Crystal record: TiCu5Au4 (C2/m)

This crystal was derived from TiAu9 (C2/m; itself a constructed crystal) by replacing 55.6% of the Au by Cu in an ordered pattern.

Method
VASP relaxed the cell in r2SCAN, with PBE PAW potentials (Ti_sv, Cu, Au), a 500 eV cutoff, Gaussian smearing of 0.1 eV. A copy was also relaxed with PBEsol (VASP) and the machine-learned potential MACE-MPA-0.

Computing times, on virtual CPUs of a shared Intel Xeon server
Method | k-points | One run
r2SCAN (VASP) | 9×9×4 | not given
r2SCAN (GPAW) | 9×9×4 | 6.6 min on 8 CPUs
PBEsol (VASP) | 9×9×4 | not given
MACE-MPA-0 | n/a | under 1 s on 1 CPU
One run is the wall time to compute the 10-atom cell from scratch, at fixed geometry with those k-points, plus any analysis of its bands, orbitals and charges, which differs between methods.

The density of states is a broadened average over interpolated bands, and can be 20% or more from the value at the Fermi level itself.

Structure
Monoclinic, C2/m (No. 12), with a = 8.391 Å, b = 3.885 Å, c = 8.842 Å, β = 93.7°
Ti 2a (0, 0, 0)
Cu 2d (0, 1/2, 1/2), 4i (0.105, 0, 0.297), 4i (0.705, 0, 0.097)
Au 4i (0.197, 0, 0.600), 4i (0.410, 0, 0.193)

Properties
Property | Method and value
Formation energy (eV/atom) | r2SCAN gives −0.126, PBEsol gives −0.134, MACE-MPA-0 gives −0.092
Volume per atom (Å³) | r2SCAN gives 14.38, PBEsol gives 14.06, MACE-MPA-0 gives 14.87
Bulk modulus (GPa) | MACE-MPA-0 gives 134
Density of states within 0.4 eV of E_F (states/eV per atom) | r2SCAN gives 0.37, PBEsol gives 0.39

It has no band gap in r2SCAN.

Stability
At 0 K, MACE-MPA-0 finds it unstable, with imaginary vibration in a supercell of 80 atoms (down to 28i cm⁻¹).